Relaxed structures from a DFT study of C at the coincidence interface of Cu(111) with N-terminated WC-type TaN(0001)

They can include metastable forms and reference structures, such as a clean host or a free molecule. Learned potentials proposed many of the starting structures, and made any amorphous part.

A periodic cell (CCu83N36Ta27), relaxed in r2SCAN with the first 30 atoms held:
147
Lattice="7.5849 4.3791 0 -7.5849 4.3791 0 0 0 23.9352" pbc="T T T"
Ta 0.839 1.458 19.832
Ta -1.682 2.921 19.832
Ta 3.375 2.921 19.832
Ta -4.218 4.385 19.832
Ta 0.839 4.386 19.832
Ta 5.896 4.386 19.832
Ta -1.69 5.837 19.832
Ta 3.367 5.837 19.832
Ta 0.846 7.3 19.832
N -3.373 2.922 20.979
N 1.684 2.921 20.979
N -0.844 7.301 20.979
N -0.844 1.462 21.097
N -5.901 4.381 21.088
N -0.844 4.381 21.088
N 4.212 4.381 21.088
N -3.372 5.841 21.097
N 1.684 5.841 21.097
Cu 0.449 0.778 22.65
Cu -0.899 2.923 22.65
Cu 4.158 2.923 22.65
Cu -4.611 5.063 22.65
Cu 0.446 5.063 22.65
Cu 5.502 5.063 22.65
Cu -2.079 5.157 22.65
Cu 2.977 5.157 22.65
Cu 1.63 7.302 22.65
Cu -3.373 2.922 22.855
Cu 1.684 2.921 22.855
Cu -0.844 7.301 22.855
Cu -2.108 2.166 0.836
Cu 0.392 2.191 0.831
Cu 2.95 2.167 0.837
Cu -5.906 4.376 0.767
Cu -3.365 4.397 0.835
Cu -0.852 4.374 0.769
Cu 1.696 4.39 0.836
Cu 4.208 4.38 0.77
Cu 6.752 4.394 0.833
Cu 0.42 6.543 0.836
Cu -2.132 6.572 0.836
Cu 2.918 6.571 0.834
Cu 1.677 1.448 2.87
Cu -0.855 1.455 2.89
Cu -4.65 3.65 2.874
Cu -2.118 3.646 2.873
Cu 0.41 3.644 2.87
Cu 2.956 3.647 2.873
Cu 5.469 3.65 2.871
Cu -3.375 5.838 2.898
Cu -0.854 5.817 2.873
Cu 1.675 5.826 2.896
Cu 4.195 5.832 2.875
Cu 0.419 8.018 2.87
Cu 0.411 0.719 4.909
Cu -3.388 2.914 4.949
Cu -0.866 2.921 4.923
Cu 1.694 2.923 4.924
Cu 4.216 2.915 4.948
Cu -4.631 5.104 4.937
Cu -2.119 5.098 4.946
Cu 0.411 5.088 4.944
Cu 2.938 5.1 4.945
Cu 5.45 5.106 4.928
Cu -0.856 7.268 4.925
Cu 1.68 7.275 4.933
Cu 0.407 2.257 6.938
Cu 6.649 4.326 6.948
Cu -2.133 2.186 7.015
Cu 2.968 2.19 7.012
Cu -5.859 4.332 6.951
Cu -3.375 4.366 7.031
Cu -0.865 4.378 6.999
Cu 1.676 4.385 7.026
Cu 4.179 4.362 7.004
Cu -2.135 6.535 7.027
Cu 0.414 6.521 7.006
Cu 2.943 6.54 7.027
C 0.379 0.734 8.087
Cu 1.781 1.452 9.131
Cu -4.657 3.606 9.098
Cu -2.111 3.644 9.091
Cu 0.384 3.629 9.09
Cu 5.425 3.615 9.098
Cu 2.945 3.65 9.1
Cu -0.849 5.778 9.087
Cu 4.207 5.795 9.091
Cu 0.409 7.91 9.122
Cu -3.367 5.807 9.169
Cu 1.679 5.801 9.165
Cu -0.908 1.464 9.265
Cu -3.378 2.896 11.006
Cu 1.652 2.871 11.019
Cu -0.874 7.242 11.014
Cu 4.133 2.881 11.213
Cu -4.681 5.033 11.243
Cu 0.445 5.032 11.209
Cu -2.107 5.107 11.225
Cu 2.972 5.139 11.222
Cu 1.595 7.314 11.239
Cu -0.892 2.856 11.267
Cu 5.538 5.032 11.263
N -0.867 1.483 12.779
N -5.871 4.368 12.769
N -0.844 4.38 12.766
N 4.212 4.376 12.762
N -3.37 5.839 12.774
N 1.682 5.838 12.768
N -3.369 2.922 12.882
N 1.676 2.917 12.876
N -0.847 7.305 12.874
Ta 0.835 1.443 13.977
Ta -1.682 2.928 14.03
Ta 3.374 2.928 14.025
Ta -4.211 4.389 14.025
Ta 0.847 4.39 14.026
Ta 5.902 4.392 14.015
Ta -1.683 5.841 14.023
Ta 3.367 5.836 14.022
Ta 0.847 7.309 14.009
N -0.841 1.464 15.507
N -3.371 2.922 15.52
N 1.687 2.925 15.51
N -5.899 4.384 15.505
N -0.841 4.386 15.51
N 4.214 4.384 15.508
N -3.369 5.846 15.511
N 1.687 5.844 15.509
N -0.841 7.305 15.512
Ta 0.844 1.464 16.918
Ta -1.685 2.923 16.929
Ta 3.37 2.923 16.927
Ta -4.214 4.383 16.927
Ta 0.844 4.382 16.927
Ta 5.9 4.383 16.925
Ta -1.684 5.845 16.927
Ta 3.372 5.843 16.928
Ta 0.843 7.303 16.924
N -0.842 1.463 18.344
N -3.372 2.923 18.34
N 1.684 2.921 18.338
N -5.901 4.383 18.342
N -0.843 4.383 18.345
N 4.214 4.382 18.345
N -3.371 5.842 18.346
N 1.685 5.843 18.345
N -0.843 7.302 18.339

A slab (CCu84N36Ta27), relaxed in r2SCAN with the first 30 atoms held:
148
Lattice="7.5849 4.3791 0 -7.5849 4.3791 0 0 0 35.15" pbc="T T F"
Ta 0.838 1.462 13.418
Ta -1.683 2.925 13.418
Ta 3.374 2.925 13.418
Ta -4.218 4.389 13.418
Ta 0.839 4.39 13.418
Ta 5.895 4.39 13.418
Ta -1.69 5.841 13.418
Ta 3.366 5.841 13.418
Ta 0.846 7.304 13.418
N -3.373 2.926 14.565
N 1.684 2.925 14.565
N -0.845 7.305 14.565
N -0.845 1.466 14.683
N -5.901 4.385 14.675
N -0.845 4.385 14.675
N 4.212 4.385 14.675
N -3.373 5.845 14.683
N 1.684 5.845 14.683
Cu 0.448 0.782 16.236
Cu -0.899 2.927 16.236
Cu 4.157 2.927 16.236
Cu -4.612 5.067 16.236
Cu 0.445 5.067 16.236
Cu 5.502 5.067 16.236
Cu -2.08 5.161 16.236
Cu 2.977 5.161 16.236
Cu 1.629 7.306 16.236
Cu -3.373 2.926 16.441
Cu 1.684 2.925 16.441
Cu -0.845 7.305 16.441
C -0.003 0.007 6.028
N -0.686 1.19 6.281
N -6.221 4.386 6.28
N -0.686 7.582 6.281
N -3.385 2.906 6.465
N 1.672 2.908 6.489
N -0.822 4.386 6.465
N 4.233 4.386 6.489
N -3.385 5.866 6.465
N 1.672 5.864 6.489
Ta -1.697 2.942 7.549
Ta 3.375 2.914 7.511
Ta -4.196 4.386 7.549
Ta 0.827 4.385 7.511
Ta -1.698 5.828 7.549
Ta 3.376 5.857 7.511
Ta 0.889 1.55 7.625
Ta 5.8 4.386 7.625
Ta 0.889 7.221 7.624
N -0.849 1.474 9.082
N -3.364 2.942 9.099
N 1.685 2.928 9.121
N -5.892 4.385 9.082
N -0.864 4.385 9.099
N 4.21 4.385 9.121
N -3.364 5.828 9.099
N 1.685 5.843 9.12
N -0.849 7.297 9.082
Ta 0.84 1.464 10.513
Ta -1.688 2.926 10.503
Ta 3.37 2.924 10.511
Ta -4.215 4.385 10.502
Ta 0.838 4.385 10.511
Ta 5.9 4.385 10.513
Ta -1.688 5.844 10.502
Ta 3.37 5.847 10.511
Ta 0.839 7.307 10.513
N -0.845 1.465 11.934
N -3.373 2.926 11.924
N 1.684 2.926 11.924
N -5.902 4.385 11.933
N -0.845 4.385 11.929
N 4.211 4.385 11.929
N -3.373 5.844 11.93
N 1.684 5.844 11.93
N -0.844 7.306 11.928
Cu -5.903 4.384 18.298
Cu -0.846 4.384 18.298
Cu 4.211 4.384 18.298
Cu -2.104 2.175 18.366
Cu 0.397 2.2 18.365
Cu 2.953 2.175 18.366
Cu -3.359 4.401 18.365
Cu 1.698 4.401 18.365
Cu 6.754 4.401 18.365
Cu -2.131 6.579 18.365
Cu 0.424 6.554 18.366
Cu 2.926 6.579 18.365
Cu -0.847 1.466 20.435
Cu 1.679 1.457 20.411
Cu -4.643 3.66 20.411
Cu -2.104 3.656 20.411
Cu 0.413 3.66 20.411
Cu 2.953 3.656 20.412
Cu 5.47 3.66 20.411
Cu -3.375 5.845 20.435
Cu -0.85 5.837 20.411
Cu 1.681 5.845 20.435
Cu 4.207 5.837 20.411
Cu 0.425 8.035 20.411
Cu 0.419 0.735 22.487
Cu -3.374 2.925 22.474
Cu -0.846 2.927 22.486
Cu 1.683 2.925 22.474
Cu 4.211 2.927 22.486
Cu -4.64 5.114 22.487
Cu -2.109 5.114 22.487
Cu 0.416 5.114 22.486
Cu 2.947 5.114 22.487
Cu 5.473 5.114 22.486
Cu -0.846 7.304 22.474
Cu 1.683 7.306 22.486
Cu -2.111 2.196 24.548
Cu 0.419 2.196 24.549
Cu 2.946 2.196 24.549
Cu -3.374 4.384 24.549
Cu 1.682 4.384 24.549
Cu 6.739 4.384 24.549
Cu -2.109 6.575 24.549
Cu 0.417 6.575 24.549
Cu 2.947 6.576 24.549
Cu -5.903 4.385 24.551
Cu -0.846 4.385 24.551
Cu 4.21 4.385 24.551
Cu -0.844 1.467 26.608
Cu 1.684 1.467 26.609
Cu -4.637 3.656 26.609
Cu -2.109 3.656 26.609
Cu 0.42 3.656 26.609
Cu 2.948 3.656 26.609
Cu 5.476 3.656 26.609
Cu -3.373 5.846 26.608
Cu -0.845 5.846 26.609
Cu 1.684 5.846 26.608
Cu 4.212 5.846 26.609
Cu 0.419 8.035 26.609
Cu 0.418 0.736 28.65
Cu -3.374 2.926 28.65
Cu -0.846 2.926 28.651
Cu 1.683 2.926 28.65
Cu 4.211 2.926 28.651
Cu -4.639 5.115 28.651
Cu -2.11 5.115 28.651
Cu 0.418 5.115 28.651
Cu 2.947 5.115 28.65
Cu 5.475 5.115 28.651
Cu -0.846 7.305 28.65
Cu 1.682 7.305 28.651

A slab (CCu84N36Ta27), relaxed in r2SCAN with the first 30 atoms held:
148
Lattice="7.5849 4.3791 0 -7.5849 4.3791 0 0 0 35.15" pbc="T T F"
Ta 0.838 1.462 13.418
Ta -1.683 2.925 13.418
Ta 3.374 2.925 13.418
Ta -4.218 4.389 13.418
Ta 0.839 4.39 13.418
Ta 5.895 4.39 13.418
Ta -1.69 5.841 13.418
Ta 3.366 5.841 13.418
Ta 0.846 7.304 13.418
N -3.373 2.926 14.565
N 1.684 2.925 14.565
N -0.845 7.305 14.565
N -0.845 1.466 14.683
N -5.901 4.385 14.675
N -0.845 4.385 14.675
N 4.212 4.385 14.675
N -3.373 5.845 14.683
N 1.684 5.845 14.683
Cu 0.448 0.782 16.236
Cu -0.899 2.927 16.236
Cu 4.157 2.927 16.236
Cu -4.612 5.067 16.236
Cu 0.445 5.067 16.236
Cu 5.502 5.067 16.236
Cu -2.08 5.161 16.236
Cu 2.977 5.161 16.236
Cu 1.629 7.306 16.236
Cu -3.373 2.926 16.441
Cu 1.684 2.925 16.441
Cu -0.845 7.305 16.441
C -0.704 4.054 5.032
N -0.888 4.467 6.147
N -0.844 1.487 6.492
N -3.367 2.944 6.486
N 1.664 2.938 6.493
N -5.906 4.393 6.487
N 4.208 4.392 6.507
N -3.356 5.848 6.494
N 1.662 5.847 6.486
N -0.855 7.291 6.494
Ta 0.836 1.474 7.521
Ta 3.365 2.923 7.523
Ta -4.205 4.387 7.509
Ta 5.901 4.386 7.522
Ta 3.369 5.845 7.52
Ta 0.834 7.296 7.509
Ta -1.703 2.904 7.605
Ta 0.867 4.387 7.606
Ta -1.696 5.858 7.622
N -0.857 1.464 9.104
N -3.364 2.911 9.101
N 1.692 2.935 9.104
N -5.9 4.383 9.094
N -0.845 4.385 9.063
N 4.212 4.386 9.126
N 1.692 5.83 9.101
N -3.368 5.857 9.104
N -0.858 7.306 9.104
Ta 0.841 1.466 10.506
Ta -1.686 2.927 10.512
Ta 3.369 2.928 10.511
Ta -4.215 4.385 10.504
Ta 0.839 4.385 10.512
Ta 5.895 4.386 10.51
Ta -1.687 5.845 10.515
Ta 3.37 5.844 10.509
Ta 0.841 7.304 10.504
N -0.843 1.467 11.932
N -3.373 2.928 11.925
N 1.682 2.925 11.926
N -5.901 4.385 11.926
N -0.845 4.385 11.934
N 4.212 4.386 11.931
N -3.374 5.843 11.932
N 1.682 5.846 11.931
N -0.842 7.305 11.926
Cu -5.902 4.384 18.298
Cu -0.845 4.384 18.298
Cu 4.212 4.384 18.298
Cu -2.103 2.175 18.366
Cu 0.398 2.2 18.366
Cu 2.954 2.175 18.366
Cu -3.358 4.401 18.366
Cu 1.699 4.401 18.365
Cu 6.755 4.401 18.366
Cu -2.13 6.579 18.366
Cu 0.425 6.554 18.366
Cu 2.926 6.579 18.365
Cu -0.845 1.466 20.435
Cu 1.681 1.457 20.412
Cu -4.641 3.66 20.411
Cu -2.102 3.656 20.411
Cu 0.415 3.66 20.411
Cu 2.955 3.656 20.411
Cu 5.472 3.66 20.411
Cu -3.373 5.845 20.435
Cu -0.848 5.837 20.412
Cu 1.683 5.845 20.435
Cu 4.209 5.837 20.411
Cu 0.427 8.035 20.411
Cu 0.422 0.735 22.487
Cu -3.371 2.925 22.474
Cu -0.843 2.927 22.486
Cu 1.685 2.925 22.474
Cu 4.214 2.927 22.486
Cu -4.637 5.114 22.487
Cu -2.107 5.114 22.487
Cu 0.419 5.114 22.487
Cu 2.95 5.114 22.487
Cu 5.476 5.114 22.487
Cu -0.843 7.304 22.474
Cu 1.685 7.306 22.486
Cu -2.107 2.196 24.549
Cu 0.423 2.196 24.549
Cu 2.949 2.196 24.549
Cu -3.371 4.384 24.549
Cu 1.686 4.384 24.549
Cu 6.742 4.384 24.549
Cu -2.106 6.575 24.549
Cu 0.421 6.575 24.549
Cu 2.951 6.575 24.549
Cu -5.899 4.385 24.551
Cu -0.843 4.385 24.551
Cu 4.214 4.385 24.551
Cu -0.84 1.467 26.608
Cu 1.688 1.466 26.609
Cu -4.633 3.656 26.609
Cu -2.105 3.656 26.609
Cu 0.424 3.656 26.609
Cu 2.952 3.656 26.609
Cu 5.48 3.656 26.609
Cu -3.368 5.846 26.608
Cu -0.84 5.846 26.609
Cu 1.688 5.846 26.608
Cu 4.216 5.846 26.609
Cu 0.424 8.035 26.609
Cu 0.423 0.736 28.651
Cu -3.369 2.925 28.65
Cu -0.841 2.926 28.651
Cu 1.687 2.925 28.65
Cu 4.215 2.926 28.651
Cu -4.634 5.115 28.651
Cu -2.106 5.115 28.651
Cu 0.423 5.115 28.651
Cu 2.951 5.115 28.651
Cu 5.479 5.115 28.651
Cu -0.841 7.305 28.65
Cu 1.687 7.305 28.651

A slab (CCu84N36Ta27), relaxed in r2SCAN with the first 30 atoms held:
148
Lattice="7.5849 4.3791 0 -7.5849 4.3791 0 0 0 35.15" pbc="T T F"
Ta 0.838 1.462 13.418
Ta -1.683 2.925 13.418
Ta 3.374 2.925 13.418
Ta -4.218 4.389 13.418
Ta 0.839 4.39 13.418
Ta 5.895 4.39 13.418
Ta -1.69 5.841 13.418
Ta 3.366 5.841 13.418
Ta 0.846 7.304 13.418
N -3.373 2.926 14.565
N 1.684 2.925 14.565
N -0.845 7.305 14.565
N -0.845 1.466 14.683
N -5.901 4.385 14.675
N -0.845 4.385 14.675
N 4.212 4.385 14.675
N -3.373 5.845 14.683
N 1.684 5.845 14.683
Cu 0.448 0.782 16.236
Cu -0.899 2.927 16.236
Cu 4.157 2.927 16.236
Cu -4.612 5.067 16.236
Cu 0.445 5.067 16.236
Cu 5.502 5.067 16.236
Cu -2.08 5.161 16.236
Cu 2.977 5.161 16.236
Cu 1.629 7.306 16.236
Cu -3.373 2.926 16.441
Cu 1.684 2.925 16.441
Cu -0.845 7.305 16.441
C 0.401 0.704 5.742
N -0.626 1.351 6.076
N -6.111 4.517 6.075
N -3.352 2.962 6.447
N 1.694 2.944 6.526
N -0.816 4.374 6.477
N 4.25 4.418 6.469
N -3.398 5.863 6.476
N 1.692 5.894 6.47
N -0.829 7.329 6.507
Ta -1.7 2.935 7.549
Ta 3.402 2.94 7.493
Ta -4.201 4.378 7.55
Ta 0.837 4.42 7.495
Ta -1.698 5.828 7.525
Ta 3.383 5.869 7.473
Ta 5.907 4.37 7.601
Ta 0.824 7.306 7.601
Ta 0.879 1.532 7.71
N -0.856 1.466 9.085
N -3.359 2.949 9.076
N 1.679 2.918 9.124
N -5.896 4.376 9.085
N -0.859 4.384 9.106
N 4.221 4.369 9.091
N -3.367 5.833 9.106
N 1.664 5.845 9.091
N -0.847 7.301 9.111
Ta 0.84 1.464 10.529
Ta -1.688 2.927 10.501
Ta 3.371 2.925 10.506
Ta -4.215 4.386 10.501
Ta 0.839 4.387 10.506
Ta 5.897 4.386 10.515
Ta -1.689 5.843 10.507
Ta 3.369 5.845 10.493
Ta 0.842 7.305 10.515
N -0.848 1.467 11.936
N -3.375 2.923 11.918
N 1.685 2.929 11.929
N -5.899 4.383 11.935
N -0.844 4.384 11.928
N 4.209 4.388 11.925
N -3.375 5.844 11.929
N 1.687 5.844 11.926
N -0.844 7.307 11.928
Cu -5.902 4.384 18.298
Cu -0.846 4.384 18.298
Cu 4.211 4.384 18.298
Cu -2.103 2.175 18.366
Cu 0.398 2.2 18.365
Cu 2.953 2.175 18.366
Cu -3.359 4.401 18.365
Cu 1.698 4.401 18.365
Cu 6.754 4.401 18.365
Cu -2.131 6.579 18.365
Cu 0.425 6.554 18.366
Cu 2.926 6.579 18.365
Cu -0.846 1.466 20.435
Cu 1.679 1.457 20.411
Cu -4.643 3.66 20.411
Cu -2.103 3.656 20.411
Cu 0.414 3.66 20.411
Cu 2.953 3.656 20.411
Cu 5.47 3.66 20.411
Cu -3.375 5.845 20.435
Cu -0.849 5.837 20.411
Cu 1.682 5.845 20.435
Cu 4.208 5.837 20.411
Cu 0.425 8.035 20.411
Cu 0.42 0.735 22.486
Cu -3.373 2.925 22.473
Cu -0.845 2.927 22.486
Cu 1.683 2.925 22.474
Cu 4.212 2.927 22.486
Cu -4.639 5.114 22.486
Cu -2.108 5.114 22.486
Cu 0.417 5.114 22.486
Cu 2.948 5.114 22.486
Cu 5.474 5.114 22.486
Cu -0.845 7.304 22.474
Cu 1.683 7.306 22.486
Cu -2.11 2.196 24.548
Cu 0.42 2.196 24.549
Cu 2.947 2.196 24.548
Cu -3.373 4.384 24.548
Cu 1.683 4.384 24.548
Cu 6.74 4.384 24.548
Cu -2.108 6.575 24.548
Cu 0.418 6.575 24.548
Cu 2.949 6.575 24.548
Cu -5.902 4.385 24.551
Cu -0.845 4.385 24.551
Cu 4.211 4.385 24.551
Cu -0.843 1.467 26.608
Cu 1.685 1.466 26.609
Cu -4.635 3.656 26.609
Cu -2.107 3.656 26.609
Cu 0.421 3.656 26.609
Cu 2.949 3.656 26.609
Cu 5.478 3.656 26.609
Cu -3.371 5.846 26.608
Cu -0.843 5.846 26.609
Cu 1.685 5.846 26.608
Cu 4.213 5.846 26.609
Cu 0.421 8.035 26.609
Cu 0.42 0.736 28.65
Cu -3.372 2.926 28.65
Cu -0.844 2.926 28.65
Cu 1.684 2.926 28.65
Cu 4.212 2.926 28.65
Cu -4.637 5.115 28.65
Cu -2.109 5.115 28.65
Cu 0.42 5.115 28.65
Cu 2.948 5.115 28.65
Cu 5.476 5.115 28.65
Cu -0.844 7.305 28.65
Cu 1.684 7.305 28.65

A slab (CCu84N36Ta27), relaxed in r2SCAN with the first 30 atoms held:
148
Lattice="7.5849 4.3791 0 -7.5849 4.3791 0 0 0 35.15" pbc="T T F"
Ta 0.838 1.462 13.418
Ta -1.683 2.925 13.418
Ta 3.374 2.925 13.418
Ta -4.218 4.389 13.418
Ta 0.839 4.39 13.418
Ta 5.895 4.39 13.418
Ta -1.69 5.841 13.418
Ta 3.366 5.841 13.418
Ta 0.846 7.304 13.418
N -3.373 2.926 14.565
N 1.684 2.925 14.565
N -0.845 7.305 14.565
N -0.845 1.466 14.683
N -5.901 4.385 14.675
N -0.845 4.385 14.675
N 4.212 4.385 14.675
N -3.373 5.845 14.683
N 1.684 5.845 14.683
Cu 0.448 0.782 16.236
Cu -0.899 2.927 16.236
Cu 4.157 2.927 16.236
Cu -4.612 5.067 16.236
Cu 0.445 5.067 16.236
Cu 5.502 5.067 16.236
Cu -2.08 5.161 16.236
Cu 2.977 5.161 16.236
Cu 1.629 7.306 16.236
Cu -3.373 2.926 16.441
Cu 1.684 2.925 16.441
Cu -0.845 7.305 16.441
N -0.844 1.464 6.495
N -3.372 2.923 6.496
N 1.685 2.924 6.496
N -5.9 4.383 6.495
N -0.844 4.383 6.495
N 4.213 4.383 6.495
N -3.372 5.843 6.495
N 1.685 5.843 6.495
N -0.844 7.303 6.495
Ta 0.84 1.466 7.539
Ta -1.688 2.926 7.539
Ta 3.368 2.926 7.539
Ta -4.217 4.386 7.539
Ta 0.84 4.386 7.539
Ta 5.897 4.386 7.539
Ta -1.688 5.846 7.539
Ta 3.368 5.846 7.539
Ta 0.84 7.305 7.539
N -0.845 1.466 9.103
N -3.373 2.926 9.104
N 1.683 2.926 9.104
N -5.902 4.386 9.103
N -0.845 4.385 9.103
N 4.211 4.385 9.103
N -3.374 5.845 9.103
N 1.683 5.845 9.103
N -0.845 7.305 9.104
Ta 0.841 1.466 10.509
Ta -1.688 2.925 10.509
Ta 3.369 2.925 10.51
Ta -4.216 4.385 10.509
Ta 0.841 4.385 10.509
Ta 5.897 4.385 10.509
Ta -1.687 5.845 10.509
Ta 3.369 5.845 10.509
Ta 0.84 7.305 10.509
N -0.845 1.466 11.931
N -3.373 2.925 11.925
N 1.684 2.925 11.925
N -5.901 4.385 11.93
N -0.845 4.385 11.931
N 4.212 4.385 11.931
N -3.373 5.845 11.932
N 1.683 5.845 11.931
N -0.845 7.305 11.925
Cu -5.901 4.384 18.299
Cu -0.846 4.384 18.297
Cu 4.212 4.386 18.302
Cu -2.103 2.175 18.368
Cu 0.398 2.201 18.367
Cu 2.955 2.177 18.366
Cu -3.358 4.399 18.366
Cu 1.698 4.403 18.368
Cu 6.757 4.402 18.365
Cu -2.129 6.58 18.366
Cu 0.426 6.555 18.366
Cu 2.927 6.578 18.366
Cu -0.846 1.466 20.434
Cu 1.682 1.46 20.407
Cu -4.641 3.659 20.415
Cu -2.103 3.656 20.415
Cu 0.413 3.662 20.41
Cu 2.955 3.663 20.414
Cu 5.474 3.662 20.41
Cu -3.374 5.848 20.431
Cu -0.846 5.836 20.412
Cu 1.685 5.848 20.442
Cu 4.208 5.84 20.419
Cu 0.428 8.034 20.415
Cu 0.429 0.74 22.479
Cu -3.372 2.929 22.487
Cu -0.842 2.927 22.485
Cu 1.688 2.935 22.468
Cu 4.216 2.937 22.481
Cu -4.635 5.122 22.481
Cu -2.109 5.118 22.48
Cu 0.423 5.115 22.491
Cu 2.952 5.124 22.504
Cu 5.477 5.116 22.49
Cu -0.839 7.305 22.473
Cu 1.692 7.31 22.5
Cu 0.425 2.202 24.535
Cu 2.95 2.207 24.538
Cu -0.855 4.387 24.536
Cu 6.755 4.387 24.534
Cu -2.106 6.581 24.535
Cu -2.117 2.19 24.558
Cu -5.888 4.394 24.553
Cu -3.382 4.394 24.55
Cu 1.69 4.39 24.568
Cu 4.211 4.39 24.57
Cu 0.43 6.568 24.557
Cu 2.951 6.584 24.594
Cu -0.834 1.47 26.591
Cu 1.684 1.48 26.6
Cu 2.953 3.623 26.642
Cu -2.145 3.651 26.583
Cu 0.381 3.666 26.579
Cu 5.528 3.666 26.577
Cu -0.844 5.847 26.594
Cu -3.361 5.86 26.599
Cu 0.467 8.031 26.581
Cu -4.63 3.706 26.671
Cu 1.712 5.825 26.666
Cu 4.194 5.821 26.665
Cu 0.41 0.678 28.627
Cu -1.016 2.905 28.623
Cu -2.087 5.059 28.631
Cu 5.513 5.122 28.648
Cu -0.66 7.28 28.622
Cu -3.436 2.908 28.674
Cu 1.297 2.902 28.693
Cu 4.613 2.906 28.692
Cu 0.396 5.12 28.653
Cu 1.76 7.287 28.675
Cu 2.95 4.879 28.833
Cu -4.626 5.374 28.781
C 2.955 2.94 29.361

A slab (CCu83N36Ta27), relaxed in r2SCAN with the first 30 atoms held:
147
Lattice="7.5849 4.3791 0 -7.5849 4.3791 0 0 0 35.15" pbc="T T F"
Ta 0.838 1.462 13.418
Ta -1.683 2.925 13.418
Ta 3.374 2.925 13.418
Ta -4.218 4.389 13.418
Ta 0.839 4.39 13.418
Ta 5.895 4.39 13.418
Ta -1.69 5.841 13.418
Ta 3.366 5.841 13.418
Ta 0.846 7.304 13.418
N -3.373 2.926 14.565
N 1.684 2.925 14.565
N -0.845 7.305 14.565
N -0.845 1.466 14.683
N -5.901 4.385 14.675
N -0.845 4.385 14.675
N 4.212 4.385 14.675
N -3.373 5.845 14.683
N 1.684 5.845 14.683
Cu 0.448 0.782 16.236
Cu -0.899 2.927 16.236
Cu 4.157 2.927 16.236
Cu -4.612 5.067 16.236
Cu 0.445 5.067 16.236
Cu 5.502 5.067 16.236
Cu -2.08 5.161 16.236
Cu 2.977 5.161 16.236
Cu 1.629 7.306 16.236
Cu -3.373 2.926 16.441
Cu 1.684 2.925 16.441
Cu -0.845 7.305 16.441
N -0.843 1.464 6.497
N -3.372 2.924 6.497
N 1.685 2.924 6.497
N -5.9 4.383 6.497
N -0.844 4.383 6.497
N 4.213 4.383 6.497
N -3.372 5.843 6.497
N 1.685 5.843 6.496
N -0.844 7.303 6.497
Ta 0.84 1.467 7.54
Ta -1.688 2.926 7.54
Ta 3.369 2.926 7.54
Ta -4.216 4.386 7.54
Ta 0.84 4.386 7.54
Ta 5.897 4.386 7.54
Ta -1.688 5.846 7.54
Ta 3.368 5.846 7.54
Ta 0.84 7.306 7.54
N -0.845 1.466 9.104
N -3.373 2.926 9.104
N 1.683 2.926 9.104
N -5.902 4.386 9.104
N -0.845 4.386 9.104
N 4.212 4.386 9.104
N -3.373 5.845 9.104
N 1.683 5.845 9.104
N -0.845 7.305 9.104
Ta 0.841 1.466 10.51
Ta -1.688 2.925 10.51
Ta 3.369 2.925 10.51
Ta -4.216 4.385 10.51
Ta 0.841 4.385 10.51
Ta 5.898 4.385 10.51
Ta -1.687 5.845 10.51
Ta 3.369 5.845 10.51
Ta 0.841 7.305 10.51
N -0.845 1.466 11.932
N -3.373 2.925 11.925
N 1.684 2.926 11.926
N -5.901 4.385 11.931
N -0.845 4.385 11.931
N 4.212 4.385 11.931
N -3.373 5.845 11.932
N 1.684 5.845 11.932
N -0.845 7.305 11.926
Cu -5.903 4.383 18.301
Cu -0.846 4.385 18.298
Cu 4.211 4.385 18.297
Cu -2.103 2.175 18.368
Cu 0.399 2.2 18.366
Cu 2.952 2.173 18.367
Cu -3.359 4.4 18.365
Cu 1.697 4.4 18.367
Cu 6.754 4.403 18.364
Cu -2.132 6.578 18.367
Cu 0.422 6.554 18.366
Cu 2.925 6.579 18.364
Cu -0.843 1.467 20.437
Cu 1.678 1.455 20.416
Cu -4.642 3.658 20.411
Cu -2.101 3.657 20.413
Cu 0.412 3.66 20.412
Cu 2.954 3.654 20.408
Cu 5.47 3.661 20.409
Cu -3.376 5.84 20.438
Cu -0.853 5.838 20.413
Cu 1.678 5.847 20.43
Cu 4.208 5.838 20.409
Cu 0.421 8.037 20.413
Cu 0.422 0.736 22.502
Cu -3.366 2.927 22.473
Cu -0.838 2.93 22.497
Cu 1.685 2.922 22.468
Cu 4.215 2.923 22.48
Cu -4.637 5.106 22.492
Cu -2.105 5.113 22.499
Cu 0.412 5.12 22.481
Cu 2.949 5.117 22.471
Cu 5.481 5.118 22.479
Cu -0.849 7.309 22.476
Cu 1.682 7.31 22.484
Cu -2.106 2.195 24.549
Cu 2.947 2.184 24.536
Cu 1.669 4.39 24.511
Cu 4.215 4.385 24.523
Cu 0.406 6.583 24.546
Cu 2.948 6.578 24.534
Cu 0.425 2.196 24.573
Cu -5.907 4.387 24.573
Cu -3.37 4.379 24.558
Cu -0.831 4.379 24.579
Cu 6.728 4.383 24.555
Cu -2.111 6.569 24.564
Cu 2.929 3.684 26.511
Cu -0.85 1.456 26.612
Cu -4.645 3.65 26.615
Cu 5.431 3.643 26.626
Cu -2.086 3.659 26.612
Cu -3.388 5.831 26.613
Cu -0.843 5.837 26.636
Cu 1.669 5.872 26.569
Cu 4.213 5.862 26.594
Cu 0.394 8.037 26.617
Cu 1.689 1.466 26.674
Cu 0.47 3.616 26.689
C 1.882 3.754 28.201
Cu 0.356 0.688 28.648
Cu 3.857 2.944 28.613
Cu -0.896 2.906 28.655
Cu -3.366 2.958 28.664
Cu -4.671 5.036 28.662
Cu 0.441 5.062 28.683
Cu 5.44 5.108 28.652
Cu -2.152 5.16 28.658
Cu 2.964 5.254 28.683
Cu -0.926 7.284 28.663
Cu 1.623 7.314 28.664
